Relaxed structures from a DFT study of interstitial He at the intrinsic stacking fault on (111) in InSb (F-43m)

They can include metastable forms, forms that only their symmetry keeps from distorting, and reference structures, such as a clean host or a free molecule. Many lattices were held, and may come from another functional. Learned potentials proposed many of the starting structures, and made any amorphous part.

A periodic cell with the fault and a point defect at one site (1 He, 60 In and 60 Sb atoms), relaxed in r2SCAN:
121
Lattice="13.928 -8.0413 0 0 16.0826 0 0 0 18.9736" pbc="T T T"
In 13.925 8.039 -0.002
Sb 6.963 -4.017 2.837
Sb 11.606 -4.02 2.83
Sb 4.643 0.002 2.835
Sb 9.284 0.002 2.834
Sb 2.322 4.022 2.834
Sb 6.963 4.021 2.832
Sb 11.604 4.022 2.834
Sb 0.002 8.04 2.837
Sb 4.642 8.04 2.834
Sb 9.283 8.04 2.834
Sb 13.924 8.04 2.837
Sb 2.32 12.063 2.829
In 9.286 -5.36 3.775
In 2.321 -1.34 3.775
In 6.964 -1.337 3.782
In 11.606 -1.34 3.774
In -0.001 2.682 3.775
In 4.643 2.682 3.781
In 9.283 2.682 3.78
In 2.323 6.701 3.782
In 6.963 6.7 3.781
In 11.603 6.701 3.782
In 0 10.723 3.774
In 4.641 10.723 3.774
Sb 9.285 -5.358 6.618
Sb 13.923 -5.359 6.618
Sb 6.961 -1.336 6.625
Sb 11.604 -1.341 6.617
Sb 4.642 2.684 6.625
Sb 9.281 2.683 6.624
Sb 2.32 6.702 6.625
Sb 6.961 6.7 6.625
Sb 11.602 6.702 6.625
Sb 0 10.725 6.617
Sb 4.638 10.725 6.617
Sb 2.319 14.741 6.618
In 11.604 -6.699 7.572
In 4.64 -2.678 7.571
In 9.283 -2.678 7.571
In 13.926 -2.679 7.571
In 2.317 1.341 7.56
In 6.962 1.342 7.581
In 11.607 1.341 7.559
In 4.64 5.363 7.582
In 9.283 5.363 7.582
In 13.925 5.362 7.571
In 2.32 9.384 7.571
In 6.962 9.386 7.56
Sb 4.638 -2.674 10.426
Sb 9.284 -2.675 10.426
Sb 2.299 1.33 10.415
Sb 6.962 1.347 10.436
Sb 11.625 1.33 10.413
Sb 0 5.359 10.426
Sb 4.645 5.359 10.437
Sb 9.277 5.36 10.436
Sb 13.922 5.359 10.426
Sb 2.324 9.382 10.426
Sb 6.961 9.408 10.414
Sb 11.6 9.382 10.427
In 9.285 -5.353 11.38
In 13.918 -5.361 11.381
In 6.961 -1.336 11.377
In 11.609 -1.344 11.38
In 4.61 2.662 11.374
In 9.315 2.663 11.373
In 2.322 6.701 11.377
In 6.96 6.74 11.374
In 11.6 6.7 11.377
In 0.004 10.722 11.379
In 4.638 10.73 11.38
In 2.313 14.739 11.38
He 6.967 4.031 12.675
Sb 9.286 -5.353 14.235
Sb 13.923 -5.362 14.235
Sb 6.964 -1.338 14.232
Sb 11.611 -1.34 14.235
Sb 4.618 2.667 14.238
Sb 9.311 2.666 14.237
Sb 2.321 6.702 14.232
Sb 6.963 6.735 14.238
Sb 11.604 6.701 14.232
Sb 0.005 10.722 14.234
Sb 4.642 10.728 14.235
Sb 2.317 14.742 14.235
In 4.642 -2.675 15.179
In 9.287 -2.673 15.18
In 2.307 1.334 15.193
In 6.964 1.346 15.17
In 11.624 1.334 15.193
In 0.003 5.36 15.18
In 4.646 5.361 15.169
In 9.279 5.359 15.168
In 13.924 5.362 15.179
In 2.325 9.381 15.18
In 6.965 9.404 15.194
In 11.603 9.381 15.18
Sb 11.606 -6.702 18.024
Sb 4.644 -2.679 18.022
Sb 9.286 -2.679 18.023
Sb 2.318 1.338 18.033
Sb 6.964 1.342 18.016
Sb 11.611 1.338 18.032
Sb 0.002 5.361 18.023
Sb 4.644 5.36 18.015
Sb 9.285 5.361 18.014
Sb 2.323 9.381 18.023
Sb 6.964 9.386 18.033
Sb -0.001 13.402 18.022
In 6.965 -4.016 18.972
In 11.607 -4.02 18.965
In 4.646 0.002 18.967
In 9.283 0.002 18.967
In 2.324 4.022 18.967
In 6.965 4.022 18.964
In 11.605 4.023 18.966
In 0.005 8.04 18.971
In 4.643 8.039 18.967
In 9.286 8.039 18.967
In 2.322 12.063 18.964

A periodic cell with the fault and a point defect at one site (1 He, 60 In and 60 Sb atoms), relaxed in r2SCAN:
121
Lattice="13.928 -8.0413 0 0 16.0826 0 0 0 18.9736" pbc="T T T"
He 0.002 2.683 0.924
Sb 6.962 -4.019 2.835
Sb 11.604 -4.019 2.833
Sb -0.001 0 2.831
Sb 4.638 0.002 2.833
Sb 9.283 0.001 2.835
Sb 2.32 4.022 2.833
Sb 6.963 4.022 2.835
Sb 11.605 4.021 2.835
Sb -0.001 8.039 2.833
Sb 4.642 8.043 2.835
Sb 9.286 8.044 2.832
Sb 2.319 12.063 2.835
In 9.285 -5.357 3.777
In 13.926 -5.36 3.818
In 2.317 -1.339 3.778
In 6.959 -1.337 3.776
In 11.604 -1.342 3.778
In 4.64 2.684 3.778
In 9.284 2.681 3.777
In 13.927 2.678 3.775
In 2.322 6.699 3.778
In 6.966 6.704 3.776
In 11.609 6.703 3.777
In 4.64 10.723 3.777
Sb 9.281 -5.359 6.621
Sb 2.318 -1.34 6.621
Sb 6.961 -1.339 6.62
Sb 11.603 -1.338 6.621
Sb 4.641 2.682 6.621
Sb 9.282 2.682 6.62
Sb 13.925 2.682 6.619
Sb 2.319 6.704 6.621
Sb 6.96 6.703 6.62
Sb 11.602 6.702 6.621
Sb 4.64 10.723 6.62
Sb 13.925 -5.36 6.65
In 4.641 -2.679 7.57
In 9.282 -2.679 7.571
In 13.925 -2.671 7.577
In 2.326 1.338 7.577
In 6.962 1.342 7.57
In 11.604 1.343 7.57
In 4.64 5.363 7.571
In 9.281 5.362 7.57
In 13.925 5.362 7.571
In 2.319 9.384 7.57
In 6.961 9.383 7.57
In 11.597 9.379 7.577
Sb 11.604 -6.7 10.43
Sb 4.641 -2.68 10.424
Sb 9.282 -2.678 10.426
Sb 13.926 -2.678 10.431
Sb 2.32 1.341 10.43
Sb 6.963 1.342 10.425
Sb 11.604 1.342 10.424
Sb 4.641 5.362 10.426
Sb 9.283 5.362 10.424
Sb 13.926 5.362 10.425
Sb 2.32 9.383 10.424
Sb 6.961 9.383 10.424
In 9.281 -5.359 11.377
In 13.926 -5.36 11.381
In 2.32 -1.341 11.377
In 6.96 -1.338 11.375
In 11.603 -1.338 11.378
In 4.641 2.682 11.378
In 9.283 2.682 11.377
In 13.925 2.68 11.375
In 2.32 6.703 11.378
In 6.963 6.703 11.375
In 11.604 6.701 11.377
In 4.64 10.723 11.377
Sb 9.285 -5.359 14.232
Sb 2.321 -1.338 14.232
Sb 6.959 -1.335 14.229
Sb 11.606 -1.338 14.232
Sb 0 2.682 14.235
Sb 4.642 2.683 14.232
Sb 9.285 2.683 14.232
Sb 2.321 6.703 14.232
Sb 6.968 6.706 14.229
Sb 11.606 6.703 14.232
Sb 0 10.718 14.229
Sb 4.642 10.724 14.232
In 11.605 -6.699 15.181
In 4.641 -2.679 15.178
In 9.281 -2.676 15.168
In 2.323 1.342 15.181
In 6.964 1.344 15.179
In 11.605 1.342 15.179
In 0 5.365 15.18
In 4.647 5.365 15.169
In 9.287 5.363 15.178
In 2.323 9.383 15.178
In 6.964 9.386 15.178
In 0 13.4 15.167
Sb 11.606 -6.7 18.021
Sb 4.639 -2.678 18.021
Sb 9.26 -2.665 18.011
Sb 2.322 1.341 18.021
Sb 6.962 1.343 18.022
Sb 11.606 1.338 18.022
Sb 0 5.363 18.02
Sb 4.667 5.376 18.011
Sb 9.288 5.363 18.022
Sb 2.322 9.38 18.021
Sb 6.966 9.385 18.022
Sb -0.001 13.373 18.01
In 11.572 -3.998 18.951
In 4.64 0.003 18.965
In 9.282 0.009 18.969
In 2.355 4.042 18.952
In 6.972 4.021 18.97
In 11.601 4.015 18.97
In 0 8.04 18.965
In 4.645 8.05 18.969
In 9.288 8.044 18.965
In 2.327 12.057 18.969
In 6.955 12.062 18.969
In 0 16.041 18.95

A periodic cell with the fault and a point defect at one site (1 He, 60 In and 60 Sb atoms), relaxed in r2SCAN:
121
Lattice="13.928 -8.0413 0 0 16.0826 0 0 0 18.9736" pbc="T T T"
Sb 6.958 -4.017 2.83
Sb 11.61 -4.023 2.833
Sb 0.001 0 2.837
Sb 4.64 -0.002 2.834
Sb 9.285 0 2.837
Sb 2.319 4.019 2.834
Sb 6.97 4.024 2.83
Sb 11.607 4.024 2.834
Sb 0 8.035 2.83
Sb 4.643 8.041 2.837
Sb 9.289 8.04 2.834
Sb 2.321 12.065 2.834
In 9.281 -5.358 3.763
In 2.32 -1.339 3.79
In 6.963 -1.338 3.779
In 11.606 -1.343 3.779
In 0 2.678 3.789
In 4.647 2.683 3.763
In 9.288 2.68 3.779
In 2.323 6.699 3.779
In 6.966 6.704 3.779
In 11.609 6.703 3.789
In 0 10.717 3.764
In 4.64 10.722 3.779
Sb 9.264 -5.348 6.606
Sb 2.316 -1.336 6.632
Sb 6.96 -1.337 6.622
Sb 11.606 -1.345 6.622
Sb 0 2.675 6.632
Sb 4.667 2.694 6.606
Sb 9.29 2.683 6.623
Sb 2.323 6.696 6.622
Sb 6.968 6.705 6.622
Sb 11.612 6.705 6.632
Sb 0 10.697 6.607
Sb 4.638 10.724 6.622
In 11.573 -6.681 7.566
In 4.639 -2.677 7.571
In 9.281 -2.675 7.572
In 6.972 1.342 7.574
In 11.605 1.334 7.573
In 2.358 1.362 7.563
In 0.001 5.357 7.571
In 4.648 5.367 7.573
In 9.29 5.364 7.572
In 2.324 9.375 7.572
In 6.957 9.384 7.573
In 0.001 13.363 7.565
He 13.926 8.038 8.866
Sb 11.577 -6.684 10.429
Sb 4.642 -2.68 10.426
Sb 9.28 -2.678 10.427
Sb 6.967 1.343 10.428
Sb 11.606 1.336 10.427
Sb 2.349 1.357 10.427
Sb -0.001 5.361 10.426
Sb 4.647 5.364 10.428
Sb 9.286 5.362 10.427
Sb 2.321 9.377 10.427
Sb 6.959 9.384 10.427
Sb 0 13.369 10.429
In 9.267 -5.35 11.395
In 2.315 -1.336 11.362
In 6.96 -1.337 11.379
In 11.604 -1.344 11.379
In -0.001 2.674 11.362
In 4.658 2.69 11.395
In 9.288 2.681 11.379
In 2.322 6.698 11.379
In 6.966 6.704 11.379
In 11.611 6.705 11.363
In -0.001 10.701 11.395
In 4.638 10.722 11.379
Sb 9.282 -5.358 14.245
Sb 2.32 -1.338 14.22
Sb 6.964 -1.338 14.234
Sb 11.606 -1.341 14.234
Sb 0.001 2.679 14.22
Sb 4.646 2.683 14.246
Sb 9.287 2.681 14.234
Sb 2.323 6.701 14.234
Sb 6.966 6.704 14.234
Sb 11.609 6.703 14.221
Sb 0 10.718 14.245
Sb 4.641 10.722 14.234
In 11.611 -6.702 15.174
In 4.64 -2.677 15.174
In 9.285 -2.677 15.184
In 2.319 1.34 15.175
In 6.968 1.341 15.184
In 11.605 1.338 15.185
In 0.001 5.358 15.174
In 4.645 5.365 15.184
In 9.29 5.364 15.174
In 2.324 9.38 15.185
In 6.961 9.383 15.185
In 0.002 13.407 15.175
Sb 11.609 -6.702 18.019
Sb 4.64 -2.679 18.017
Sb 9.285 -2.68 18.027
Sb 2.32 1.34 18.019
Sb 6.965 1.34 18.027
Sb 11.606 1.34 18.027
Sb 0 5.358 18.017
Sb 4.643 5.362 18.027
Sb 9.288 5.363 18.018
Sb 2.322 9.382 18.027
Sb 6.964 9.381 18.027
Sb 0 13.404 18.019
In 6.961 -4.018 18.964
In 11.608 -4.022 18.966
In 0.001 0.001 18.97
In 4.641 0 18.966
In 9.286 0 18.971
In 2.32 4.019 18.966
In 6.968 4.023 18.964
In 11.608 4.024 18.967
In 0 8.037 18.964
In 4.643 8.042 18.971
In 9.288 8.041 18.966
In 2.321 12.065 18.967

A periodic cell with the fault and a point defect at one site (1 He, 60 In and 60 Sb atoms), relaxed in r2SCAN:
121
Lattice="13.928 -8.0413 0 0 16.0826 0 0 0 18.9736" pbc="T T T"
Sb 6.975 -4.027 2.837
Sb 11.62 -4.028 2.833
Sb 0.011 -0.003 2.834
Sb 4.653 -0.003 2.833
Sb 9.29 -0.003 2.829
Sb 2.332 4.015 2.836
Sb 6.972 4.013 2.833
Sb 11.618 4.014 2.837
Sb 0.013 8.034 2.833
Sb 4.651 8.034 2.834
Sb 9.301 8.038 2.83
Sb 2.332 12.05 2.831
In 9.298 -5.365 3.778
In 6.972 -1.346 3.778
In 11.613 -1.343 3.765
In 0.012 2.676 3.787
In 4.652 2.675 3.788
In 9.295 2.677 3.778
In 2.332 6.694 3.787
In 6.979 6.697 3.766
In 11.62 6.695 3.779
In 0.01 10.713 3.779
In 4.655 10.714 3.779
In 2.332 14.732 3.766
Sb 9.298 -5.364 6.622
Sb 6.969 -1.344 6.621
Sb 11.595 -1.334 6.607
Sb 0.014 2.678 6.63
Sb 4.647 2.677 6.631
Sb 9.291 2.678 6.621
Sb 2.331 6.69 6.63
Sb 6.995 6.707 6.608
Sb 11.621 6.697 6.622
Sb 0.009 10.711 6.622
Sb 4.653 10.712 6.622
Sb 2.331 14.712 6.608
In 11.62 -6.705 7.572
In 9.288 -2.685 7.572
In 13.905 -2.667 7.565
In 2.33 1.297 7.564
In 6.971 1.337 7.571
In 11.612 1.34 7.572
In 4.686 5.373 7.564
In 9.302 5.357 7.573
In 2.332 9.372 7.572
In 6.978 9.381 7.573
In 0.008 13.39 7.573
In 4.655 13.39 7.573
He 2.334 4.025 8.867
Sb 11.616 -6.706 10.426
Sb 9.29 -2.683 10.427
Sb 13.908 -2.669 10.429
Sb 2.329 1.303 10.428
Sb 6.972 1.335 10.426
Sb 11.611 1.338 10.427
Sb 4.68 5.371 10.428
Sb 9.299 5.358 10.427
Sb 2.33 9.375 10.427
Sb 6.977 9.379 10.427
Sb 0.009 13.391 10.428
Sb 4.652 13.391 10.428
In 9.296 -5.363 11.379
In 6.968 -1.345 11.379
In 11.597 -1.335 11.394
In 0.013 2.679 11.365
In 4.645 2.678 11.362
In 9.291 2.678 11.379
In 2.33 6.688 11.364
In 6.99 6.705 11.394
In 11.62 6.696 11.379
In 0.007 10.712 11.379
In 4.653 10.711 11.379
In 2.33 14.717 11.394
Sb 9.296 -5.365 14.234
Sb 6.972 -1.345 14.234
Sb 11.613 -1.343 14.244
Sb 0.011 2.677 14.223
Sb 4.65 2.677 14.221
Sb 9.294 2.677 14.234
Sb 2.331 6.694 14.222
Sb 6.977 6.698 14.245
Sb 11.618 6.696 14.234
Sb 0.009 10.715 14.234
Sb 4.654 10.715 14.234
Sb 2.331 14.734 14.244
In 11.62 -6.704 15.175
In 4.655 -2.688 15.183
In 9.292 -2.686 15.184
In 2.332 1.339 15.175
In 6.97 1.338 15.174
In 11.615 1.339 15.184
In 0.012 5.355 15.175
In 4.65 5.355 15.175
In 9.299 5.356 15.184
In 2.332 9.373 15.175
In 6.976 9.38 15.184
In 0.009 13.395 15.184
Sb 11.618 -6.705 18.018
Sb 4.652 -2.686 18.026
Sb 9.294 -2.686 18.026
Sb 2.33 1.337 18.02
Sb 6.97 1.337 18.017
Sb 11.616 1.336 18.026
Sb 0.01 5.355 18.019
Sb 4.65 5.355 18.02
Sb 9.295 5.355 18.026
Sb 2.331 9.374 18.018
Sb 6.974 9.377 18.027
Sb 0.009 13.396 18.027
In 6.973 -4.025 18.971
In 11.618 -4.026 18.966
In 0.01 -0.003 18.967
In 4.651 -0.003 18.966
In 9.291 -0.003 18.963
In 2.331 4.016 18.969
In 6.971 4.016 18.966
In 11.616 4.016 18.971
In 0.01 8.035 18.966
In 4.651 8.035 18.967
In 9.298 8.038 18.964
In 2.331 12.053 18.964

A periodic cell with the fault and a point defect at one site (1 He, 60 In and 60 Sb atoms), relaxed in r2SCAN:
121
Lattice="13.928 -8.0413 0 0 16.0826 0 0 0 18.9736" pbc="T T T"
He 2.329 1.348 1.886
Sb 11.609 -4.021 2.833
Sb 9.297 0 2.83
Sb 13.925 0.009 2.83
Sb 6.961 4.02 2.834
Sb 11.601 4.014 2.831
Sb 9.277 8.04 2.83
Sb 13.89 8.019 2.849
Sb 4.648 8.052 2.83
Sb 2.321 12.065 2.833
Sb 6.971 12.054 2.83
Sb 4.686 -0.025 2.851
Sb 2.321 4.07 2.85
In 9.29 -5.365 3.777
In 7.002 -1.36 3.792
In 2.323 -1.336 3.775
In 11.613 -1.342 3.778
In 0.004 2.68 3.775
In 4.638 2.677 3.773
In 9.281 2.679 3.777
In 2.324 6.742 3.792
In 6.96 6.7 3.778
In 11.576 6.684 3.79
In -0.001 10.728 3.777
In 4.644 10.729 3.777
Sb 9.285 -5.361 6.62
Sb 2.321 -1.34 6.619
Sb 6.97 -1.343 6.63
Sb 11.607 -1.339 6.621
Sb 0 2.681 6.619
Sb 4.643 2.681 6.618
Sb 9.285 2.681 6.62
Sb 2.321 6.709 6.63
Sb 6.963 6.702 6.621
Sb 11.601 6.699 6.629
Sb -0.001 10.723 6.62
Sb 4.643 10.723 6.62
In 11.607 -6.7 7.569
In 4.642 -2.68 7.568
In 9.29 -2.683 7.577
In 2.322 1.341 7.57
In 6.964 1.342 7.569
In 11.607 1.341 7.571
In 0 5.361 7.569
In 4.643 5.362 7.568
In 9.281 5.359 7.576
In 2.321 9.389 7.577
In 6.964 9.383 7.571
In 0 13.403 7.569
Sb 11.605 -6.701 10.423
Sb 4.644 -2.681 10.422
Sb 9.287 -2.681 10.43
Sb 2.321 1.341 10.425
Sb 6.965 1.34 10.423
Sb 11.606 1.341 10.426
Sb -0.001 5.363 10.423
Sb 4.642 5.363 10.423
Sb 9.283 5.361 10.429
Sb 13.926 5.361 10.423
Sb 2.321 9.384 10.43
Sb 6.963 9.382 10.425
In 13.925 -5.359 11.37
In 6.963 -1.34 11.377
In 11.607 -1.339 11.379
In 4.644 2.682 11.37
In 9.284 2.68 11.379
In 13.925 2.682 11.379
In 2.32 6.702 11.377
In 6.961 6.702 11.378
In 11.605 6.701 11.377
In 4.643 10.723 11.379
In 9.284 10.721 11.378
In 2.32 14.74 11.369
Sb 9.286 -5.36 14.232
Sb 13.922 -5.356 14.223
Sb 6.965 -1.339 14.231
Sb 11.608 -1.339 14.233
Sb 4.651 2.686 14.223
Sb 9.286 2.681 14.233
Sb 2.322 6.702 14.231
Sb 6.964 6.703 14.233
Sb 11.607 6.702 14.231
Sb 0 10.723 14.233
Sb 4.644 10.723 14.233
Sb 2.322 14.736 14.223
In 2.323 1.342 15.134
In 11.607 -6.701 15.179
In 4.645 -2.679 15.179
In 9.287 -2.679 15.177
In 6.966 1.34 15.18
In 11.608 1.342 15.179
In 0.002 5.363 15.179
In 4.643 5.363 15.18
In 9.286 5.362 15.177
In 2.322 9.383 15.177
In 6.965 9.383 15.179
In 0 13.404 15.179
Sb 11.609 -6.701 18.022
Sb 4.643 -2.677 18.022
Sb 9.287 -2.681 18.02
Sb 2.321 1.341 17.968
Sb 6.962 1.339 18.022
Sb 11.607 1.341 18.022
Sb 0.003 5.36 18.022
Sb 4.642 5.36 18.022
Sb 9.285 5.361 18.02
Sb 2.322 9.383 18.02
Sb 6.964 9.383 18.021
Sb 0 13.404 18.021
In 6.964 -4.018 18.963
In 11.608 -4.02 18.966
In 0.005 0.002 18.968
In 4.638 0.004 18.971
In 9.285 0 18.963
In 2.322 4.016 18.97
In 6.965 4.021 18.966
In 11.607 4.023 18.963
In 0.001 8.041 18.963
In 4.642 8.041 18.963
In 9.287 8.042 18.963
In 2.322 12.063 18.966

A periodic cell with the fault and a point defect at one site (1 He, 60 In and 60 Sb atoms), relaxed in r2SCAN:
121
Lattice="13.928 -8.0413 0 0 16.0826 0 0 0 18.9736" pbc="T T T"
He 4.644 2.69 0.928
Sb 6.964 -4.02 2.835
Sb 11.607 -4.019 2.835
Sb 0.003 0.003 2.832
Sb 4.644 0.002 2.831
Sb 9.283 0.003 2.832
Sb 2.321 4.022 2.83
Sb 6.965 4.022 2.832
Sb 11.609 4.022 2.834
Sb 0 8.042 2.835
Sb 4.643 8.04 2.832
Sb 9.286 8.043 2.834
Sb 2.322 12.063 2.834
In 9.287 -5.36 3.777
In 2.326 -1.338 3.776
In 6.961 -1.339 3.776
In 11.604 -1.337 3.776
In 0.004 2.685 3.777
In 4.643 2.682 3.819
In 9.285 2.685 3.776
In 2.321 6.698 3.776
In 6.966 6.699 3.776
In 11.61 6.704 3.775
In 0.002 10.723 3.777
In 4.643 10.72 3.775
Sb 9.286 -5.361 6.62
Sb 2.322 -1.341 6.62
Sb 6.966 -1.341 6.62
Sb 11.608 -1.341 6.62
Sb 0 2.681 6.621
Sb 9.288 2.68 6.62
Sb 2.322 6.702 6.62
Sb 6.966 6.702 6.619
Sb 11.607 6.701 6.619
Sb 0.001 10.722 6.62
Sb 4.644 10.722 6.619
Sb 4.644 2.681 6.651
In 11.608 -6.702 7.57
In 4.644 -2.68 7.571
In 9.288 -2.681 7.57
In 2.315 1.336 7.576
In 6.973 1.336 7.576
In 11.609 1.34 7.569
In 0.002 5.361 7.572
In 4.644 5.37 7.576
In 9.287 5.361 7.57
In 2.323 9.383 7.569
In 6.965 9.382 7.569
In 0.001 13.402 7.569
Sb 11.608 -6.702 10.424
Sb 4.644 -2.682 10.425
Sb 9.286 -2.682 10.424
Sb 2.321 1.339 10.429
Sb 6.965 1.339 10.429
Sb 11.608 1.34 10.423
Sb 0 5.36 10.426
Sb 4.643 5.361 10.429
Sb 9.287 5.36 10.424
Sb 2.322 9.381 10.424
Sb 6.966 9.381 10.423
Sb 0.001 13.401 10.423
In 9.286 -5.362 11.375
In 6.965 -1.343 11.377
In 11.605 -1.341 11.375
In -0.001 2.679 11.378
In 4.643 2.68 11.379
In 9.287 2.68 11.377
In 2.321 6.701 11.378
In 6.965 6.701 11.377
In 11.608 6.7 11.374
In 0 10.721 11.375
In 4.643 10.719 11.374
In 2.322 14.74 11.377
Sb 9.286 -5.361 14.23
Sb 2.322 -1.339 14.231
Sb 6.965 -1.339 14.231
Sb 11.603 -1.337 14.229
Sb 0.001 2.681 14.232
Sb 4.643 2.681 14.234
Sb 9.286 2.68 14.231
Sb 2.322 6.702 14.232
Sb 6.965 6.702 14.231
Sb 11.613 6.704 14.228
Sb 0.001 10.722 14.23
Sb 4.643 10.717 14.228
In 11.607 -6.698 15.178
In 9.285 -2.681 15.178
In 13.925 -2.677 15.168
In 2.322 1.34 15.182
In 6.966 1.341 15.18
In 11.608 1.342 15.178
In 4.644 5.363 15.181
In 9.291 5.364 15.166
In 2.321 9.382 15.178
In 6.967 9.382 15.178
In 0.003 13.402 15.177
In 4.644 13.398 15.167
Sb 11.609 -6.698 18.021
Sb 9.281 -2.679 18.021
Sb 13.9 -2.663 18.01
Sb 2.322 1.342 18.022
Sb 6.965 1.342 18.019
Sb 11.604 1.344 18.021
Sb 4.643 5.363 18.02
Sb 9.311 5.378 18.008
Sb 2.32 9.38 18.021
Sb 6.964 9.38 18.02
Sb 0.003 13.405 18.02
Sb 4.641 13.374 18.01
In 2.284 4.045 18.948
In 11.597 -4.021 18.97
In 0.003 0.003 18.964
In 4.644 -0.039 18.95
In 9.283 0.003 18.964
In 13.925 0.01 18.969
In 7.001 4.043 18.951
In 11.614 4.022 18.969
In 4.643 8.039 18.964
In 9.288 8.051 18.969
In 2.315 12.057 18.969
In 6.968 12.057 18.969
